Relaxed crystal structures

La2Bi4O9 (C2), relaxed in r2SCAN+rVV10:
{"group": "C2", "cell": {"a": 18.139, "b": 4.015, "c": 6.896, "beta": 97.91}, "sites": [["La", "4c", 0.2436, 0, 0.7501], ["Bi", "4c", 0.0769, 0.5301, 0.8712], ["Bi", "4c", 0.0841, 0.9992, 0.3435], ["O", "2a", 0, 0.9365, 0], ["O", "4c", 0.1018, 0.9533, 0.6818], ["O", "4c", 0.106, 0.5085, 0.2073], ["O", "4c", 0.1956, 0.4984, 0.9093], ["O", "4c", 0.201, 0.0057, 0.3868]]}

KPtBi (Cmcm), relaxed in r2SCAN+rVV10:
{"group": "Cmcm", "cell": {"a": 4.031, "b": 16.139, "c": 5.534}, "sites": [["Pt", "4a", 0, 0, 0], ["Bi", "4c", 0, 0.5842, 0.25], ["K", "4c", 0, 0.8259, 0.25]]}

RbPtBi (I4/mmm), relaxed in r2SCAN+rVV10:
{"group": "I4/mmm", "cell": {"a": 10.914, "c": 8.002}, "sites": [["Bi", "8h", 0.1413, 0.1413, 0], ["Pt", "8f", 0.25, 0.25, 0.25], ["Rb", "8j", 0.2215, 0.5, 0]]}

Ba2BiRhO5 (Ima2), relaxed in r2SCAN+rVV10:
{"group": "Ima2", "cell": {"a": 17.328, "b": 5.797, "c": 5.768}, "sites": [["Ba", "8c", 0.102, 0.5002, 0], ["Rh", "4a", 0, 0, 0.0001], ["Bi", "4b", 0.25, 0.0119, 0.0032], ["O", "8c", 1.007, 0.2458, 0.2548], ["O", "8c", 0.1211, -0.0139, -0.001], ["O", "4b", 0.25, 0.1519, 0.3475]]}

Sr2BiRhO5 (Pnma), relaxed in r2SCAN+rVV10:
{"group": "Pnma", "cell": {"a": 5.569, "b": 17.14, "c": 5.635}, "sites": [["Sr", "8d", 0.529, 0.1, -0.0053], ["Rh", "4a", 0, 0, 0], ["Bi", "4c", 0.0433, 0.25, 0.0138], ["O", "8d", 0.2856, 0.0139, 0.2152], ["O", "8d", 1.0036, 0.1213, 0.9664], ["O", "4c", 0.4256, 0.25, 0.1191]]}

K2Zr5Pt4Sn3Bi2Te2 (I-4m2), relaxed in r2SCAN+rVV10:
{"group": "I-4m2", "cell": {"a": 4.502, "c": 45.699}, "sites": [["Zr", "2a", 0, 0, 0], ["Sn", "2b", 0, 0, 0.5], ["Sn", "4e", 0, 0, 0.0695], ["Zr", "4e", 0, 0, 0.4304], ["Zr", "4e", 0, 0, 0.1401], ["Bi", "4e", 0, 0, 0.3573], ["Te", "4e", 0, 0, 0.2009], ["K", "4e", 0, 0, 0.2788], ["Pt", "4f", 0, 0.5, 0.0348], ["Pt", "4f", 0, 0.5, 0.8967]]}

K2Y2Zr3Pt4Sn3Te4 (I-4m2), relaxed in r2SCAN+rVV10:
{"group": "I-4m2", "cell": {"a": 4.559, "c": 46.242}, "sites": [["Zr", "2a", 0, 0, 0], ["Sn", "2b", 0, 0, 0.5], ["Sn", "4e", 0, 0, 0.0681], ["Zr", "4e", 0, 0, 0.432], ["Y", "4e", 0, 0, 0.1416], ["Te", "4e", 0, 0, 0.3631], ["Te", "4e", 0, 0, 0.2029], ["K", "4e", 0, 0, 0.2801], ["Pt", "4f", 0, 0.5, 0.0338], ["Pt", "4f", 0, 0.5, 0.9007]]}

KLi2Zr3Rh2Pt2Bi3Te2 (P-4m2), relaxed in r2SCAN+rVV10:
{"group": "P-4m2", "cell": {"a": 4.557, "c": 16.737}, "sites": [["Zr", "1a", 0, 0, 0], ["Bi", "1b", 0.5, 0.5, 0], ["K", "1d", 0, 0, 0.5], ["Bi", "2e", 0, 0, 0.1898], ["Zr", "2f", 0.5, 0.5, 0.1897], ["Te", "2f", 0.5, 0.5, 0.385], ["Rh", "2g", 0, 0.5, 0.0946], ["Pt", "2g", 0, 0.5, 0.7205], ["Li", "2g", 0, 0.5, 0.3158]]}

Ba2BiRhO5 (Cmcm), relaxed in r2SCAN+rVV10:
{"group": "Cmcm", "cell": {"a": 8.608, "b": 11.269, "c": 5.785}, "sites": [["Ba", "8g", 0.2837, 0.3704, 0.25], ["Rh", "4c", 0, 0.1286, 0.25], ["Bi", "4c", 0, 0.6097, 0.25], ["O", "4a", 0, 0, 0], ["O", "8f", 0, 0.2641, 0.0074], ["O", "8g", 0.2414, 0.1191, 0.25]]}

Ba2BiRhO5 (Cmcm), relaxed in HSEsol:
{"group": "Cmcm", "cell": {"a": 8.537, "b": 11.169, "c": 5.73}, "sites": [["Ba", "8g", 0.2846, 0.3715, 0.25], ["Rh", "4c", 0, 0.1282, 0.25], ["Bi", "4c", 0, 0.6119, 0.25], ["O", "4a", 0, 0, 0], ["O", "8f", 0, 0.263, 0.0068], ["O", "8g", 0.2411, 0.1192, 0.25]]}

Ba2BiRhO5 (Cmcm), relaxed in r2SCAN+rVV10:
{"group": "Cmcm", "cell": {"a": 5.798, "b": 10.453, "c": 19.079}, "sites": [["Ba", "4a", 0, 0, 0], ["Ba", "8f", 0, 0.3644, 0.1485], ["Ba", "4c", 0, 0.7006, 0.25], ["Bi", "8f", 0, 0.6873, 0.0554], ["Rh", "8f", 0, 0.0309, 0.1792], ["O", "4b", 0, 0.5, 0], ["O", "8f", 0, 0.8681, 0.1181], ["O", "16h", 0.2605, 0.6266, 0.1185], ["O", "4c", 0, 0.1808, 0.25], ["O", "8g", 0.2252, 0.9565, 0.25]]}

Ba4Bi2RhIrO10 (C2), relaxed in r2SCAN:
{"group": "C2", "cell": {"a": 10.601, "b": 5.727, "c": 19.461, "beta": 89.98}, "sites": [["Ba", "2a", 0, 0, 0], ["Ba", "2b", 0, 0.0014, 0.5], ["Ba", "4c", 0.1987, 0.5027, 0.2498], ["Ba", "4c", 0.3654, 0.0031, 0.1499], ["Ba", "4c", 0.3655, 0.0031, 0.3503], ["Bi", "4c", 0.184, 0.5032, 0.0582], ["Bi", "4c", 0.1842, 0.5044, 0.4423], ["Rh", "4c", 0.0323, 0.0046, 0.1783], ["Ir", "4c", 0.0328, 0.0069, 0.321], ["O", "2a", 0, 0.4873, 0], ["O", "2b", 0, 0.4877, 0.5], ["O", "4c", 0.1795, -0.0073, 0.2498], ["O", "4c", 0.4462, 0.3072, 0.2498], ["O", "4c", 0.4736, 0.75, 0.2497], ["O", "4c", 0.1423, 0.1879, 0.1043], ["O", "4c", 0.1434, 0.1878, 0.3951], ["O", "4c", 0.3685, 0.519, 0.1183], ["O", "4c", 0.3691, 0.5195, 0.3819], ["O", "4c", 0.0954, 0.6998, 0.1317], ["O", "4c", 0.0947, 0.7019, 0.3683]]}

Ba8Bi4Rh3IrO20 (P1), relaxed in r2SCAN+rVV10:
{"group": "P1", "cell": {"a": 5.996, "b": 5.706, "c": 19.269, "alpha": 89.99, "beta": 90, "gamma": 118.47}, "sites": [["Ba", "1a", 0, 0, 0], ["Ba", "1a", 0.0002, 0.0008, 0.5018], ["Ba", "1a", 0.4044, 0.7052, 0.2505], ["Ba", "1a", 0.5997, 0.3048, 0.7506], ["Ba", "1a", 0.7354, 0.3715, 0.1498], ["Ba", "1a", 0.7355, 0.3712, 0.3519], ["Ba", "1a", 0.2679, 0.6389, 0.8512], ["Ba", "1a", 0.2679, 0.6391, 0.6503], ["Bi", "1a", 0.3721, 0.6911, 0.0574], ["Bi", "1a", 0.3724, 0.6918, 0.4447], ["Bi", "1a", 0.629, 0.3204, 0.9434], ["Bi", "1a", 0.6287, 0.3207, 0.558], ["Rh", "1a", 0.0694, 0.0409, 0.1787], ["Ir", "1a", 0.0706, 0.0433, 0.3223], ["Rh", "1a", 0.934, 0.9743, 0.8216], ["Rh", "1a", 0.9341, 0.9746, 0.68], ["O", "1a", -0.0013, 0.4875, 0.0015], ["O", "1a", -0.0003, 0.4884, 0.5001], ["O", "1a", 0.3652, 0.1779, 0.2506], ["O", "1a", 0.6372, 0.814, 0.7508], ["O", "1a", 0.8977, 0.7553, 0.2506], ["O", "1a", 0.1052, 0.8575, 0.7508], ["O", "1a", 0.9499, 0.2261, 0.2505], ["O", "1a", 0.0534, 0.2792, 0.7508], ["O", "1a", 0.2886, 0.334, 0.1043], ["O", "1a", 0.2913, 0.3339, 0.3971], ["O", "1a", 0.7158, 0.0514, 0.8955], ["O", "1a", 0.716, 0.0523, 0.6063], ["O", "1a", 0.7391, 0.8879, 0.119], ["O", "1a", 0.7405, 0.8881, 0.3828], ["O", "1a", 0.2637, 0.1531, 0.8815], ["O", "1a", 0.2642, 0.1538, 0.6203], ["O", "1a", 0.1979, 0.8016, 0.1319], ["O", "1a", 0.1972, 0.802, 0.3694], ["O", "1a", 0.8079, 0.6101, 0.8702], ["O", "1a", 0.8083, 0.6109, 0.6312]]}

Ba3SrBi2RhIrO10 (C2), relaxed in r2SCAN:
{"group": "C2", "cell": {"a": 10.578, "b": 5.649, "c": 19.237, "beta": 89.98}, "sites": [["Sr", "2a", 0, 0.0122, 0], ["Sr", "2b", 0, 0.0115, 0.5], ["Ba", "4c", 0.203, 0.5014, 0.2498], ["Ba", "4c", 0.37, 0.0035, 0.1478], ["Ba", "4c", 0.3698, 0.0036, 0.3522], ["Bi", "4c", 0.1873, 0.5044, 0.0548], ["Bi", "4c", 0.1874, 0.5054, 0.4456], ["Rh", "4c", 0.0371, 0.0033, 0.1767], ["Ir", "4c", 0.0376, 0.0062, 0.3222], ["O", "2a", 0, 0.5045, 0], ["O", "2b", 0, 0.5076, 0.5], ["O", "4c", 0.1832, -0.0029, 0.2495], ["O", "4c", 0.4513, 0.3062, 0.2496], ["O", "4c", 0.4757, 0.7516, 0.2495], ["O", "4c", 0.1423, 0.1776, 0.0971], ["O", "4c", 0.142, 0.1771, 0.4027], ["O", "4c", 0.377, 0.5085, 0.1121], ["O", "4c", 0.3778, 0.5093, 0.3879], ["O", "4c", 0.1052, 0.6936, 0.1334], ["O", "4c", 0.1051, 0.6963, 0.3665]]}

Ba7SrBi4Rh3IrO20 (P1), relaxed in r2SCAN+rVV10:
{"group": "P1", "cell": {"a": 5.983, "b": 5.668, "c": 19.166, "alpha": 90, "beta": 89.77, "gamma": 118.34}, "sites": [["Sr", "1a", -0.0008, 0.0048, -0.0004], ["Ba", "1a", -0.0001, 0.0019, 0.5016], ["Ba", "1a", 0.4077, 0.7054, 0.2506], ["Ba", "1a", 0.5951, 0.3011, 0.7505], ["Ba", "1a", 0.7404, 0.3721, 0.1464], ["Ba", "1a", 0.7373, 0.3728, 0.3502], ["Ba", "1a", 0.2616, 0.6339, 0.8544], ["Ba", "1a", 0.2646, 0.638, 0.6515], ["Bi", "1a", 0.3765, 0.6898, 0.0539], ["Bi", "1a", 0.3735, 0.6945, 0.4444], ["Bi", "1a", 0.6239, 0.3148, 0.9465], ["Bi", "1a", 0.6269, 0.3217, 0.5581], ["Rh", "1a", 0.0759, 0.0384, 0.1751], ["Ir", "1a", 0.0721, 0.0463, 0.3201], ["Rh", "1a", 0.9267, 0.9655, 0.8246], ["Rh", "1a", 0.9315, 0.9751, 0.6817], ["O", "1a", 0, 0.5108, 0.0008], ["O", "1a", 0.0007, 0.4902, 0.5005], ["O", "1a", 0.3684, 0.1809, 0.2484], ["O", "1a", 0.6335, 0.814, 0.7526], ["O", "1a", 0.902, 0.7557, 0.2486], ["O", "1a", 0.1002, 0.8534, 0.7524], ["O", "1a", 0.9511, 0.2261, 0.2469], ["O", "1a", 0.0517, 0.2778, 0.7539], ["O", "1a", 0.2839, 0.3164, 0.0954], ["O", "1a", 0.2919, 0.3367, 0.3956], ["O", "1a", 0.7189, 0.0385, 0.9037], ["O", "1a", 0.7143, 0.0534, 0.6073], ["O", "1a", 0.7543, 0.8811, 0.1118], ["O", "1a", 0.7422, 0.8904, 0.3817], ["O", "1a", 0.2484, 0.1312, 0.8882], ["O", "1a", 0.262, 0.1532, 0.621], ["O", "1a", 0.2159, 0.7993, 0.1334], ["O", "1a", 0.1975, 0.8052, 0.369], ["O", "1a", 0.7883, 0.5898, 0.8683], ["O", "1a", 0.8054, 0.612, 0.6317]]}

Ra4Bi2RhIrO10 (C2), relaxed in r2SCAN:
{"group": "C2", "cell": {"a": 10.661, "b": 5.894, "c": 19.747, "beta": 89.99}, "sites": [["Ra", "2a", 0, -0.0001, 0], ["Ra", "2b", 0, 0, 0.5], ["Ra", "4c", 0.1965, 0.5039, 0.2494], ["Ra", "4c", 0.3613, 0.0036, 0.1479], ["Ra", "4c", 0.3611, 0.0029, 0.352], ["Bi", "4c", 0.1809, 0.5033, 0.0598], ["Bi", "4c", 0.1807, 0.5033, 0.4402], ["Rh", "4c", 0.0269, 0.0052, 0.1791], ["Ir", "4c", 0.0273, 0.0057, 0.3199], ["O", "2a", 0, 0.49, 0], ["O", "2b", 0, 0.4903, 0.5], ["O", "4c", 0.1726, -0.0022, 0.2498], ["O", "4c", 0.4485, 0.2999, 0.2496], ["O", "4c", 0.4635, 0.7351, 0.2497], ["O", "4c", 0.1307, 0.2118, 0.1104], ["O", "4c", 0.1318, 0.2082, 0.3896], ["O", "4c", 0.3635, 0.514, 0.1194], ["O", "4c", 0.3644, 0.5132, 0.3807], ["O", "4c", 0.0989, 0.724, 0.1266], ["O", "4c", 0.0973, 0.7216, 0.3721]]}

Ba4Bi2RhIrO10 (P-1), relaxed in r2SCAN:
{"group": "P-1", "cell": {"a": 6.004, "b": 5.748, "c": 19.542, "alpha": 88.24, "beta": 90.8, "gamma": 118.56}, "sites": [["Ba", "1a", 0, 0, 0], ["Ba", "1b", 0, 0, 0.5], ["Ba", "2i", 0.4101, 0.706, 0.2495], ["Ba", "2i", 0.7348, 0.3657, 0.1493], ["Ba", "2i", 0.7346, 0.3699, 0.3506], ["Bi", "2i", 0.3714, 0.6831, 0.0581], ["Bi", "2i", 0.3714, 0.6883, 0.4421], ["Rh", "2i", 0.0692, 0.0216, 0.1785], ["Ir", "2i", 0.0703, 0.0473, 0.3206], ["O", "1c", 0, 0.5, 0], ["O", "1g", 0, 0.5, 0.5], ["O", "2i", 0.366, 0.1837, 0.2497], ["O", "2i", 0.9263, 0.7409, 0.2543], ["O", "2i", 0.9244, 0.1839, 0.2449], ["O", "2i", 0.2776, 0.3192, 0.103], ["O", "2i", 0.2797, 0.9617, 0.3965], ["O", "2i", 0.7396, 0.8586, 0.119], ["O", "2i", 0.741, 0.8819, 0.3811], ["O", "2i", 0.2071, 0.7953, 0.132], ["O", "2i", 0.2057, 0.4118, 0.3674]]}
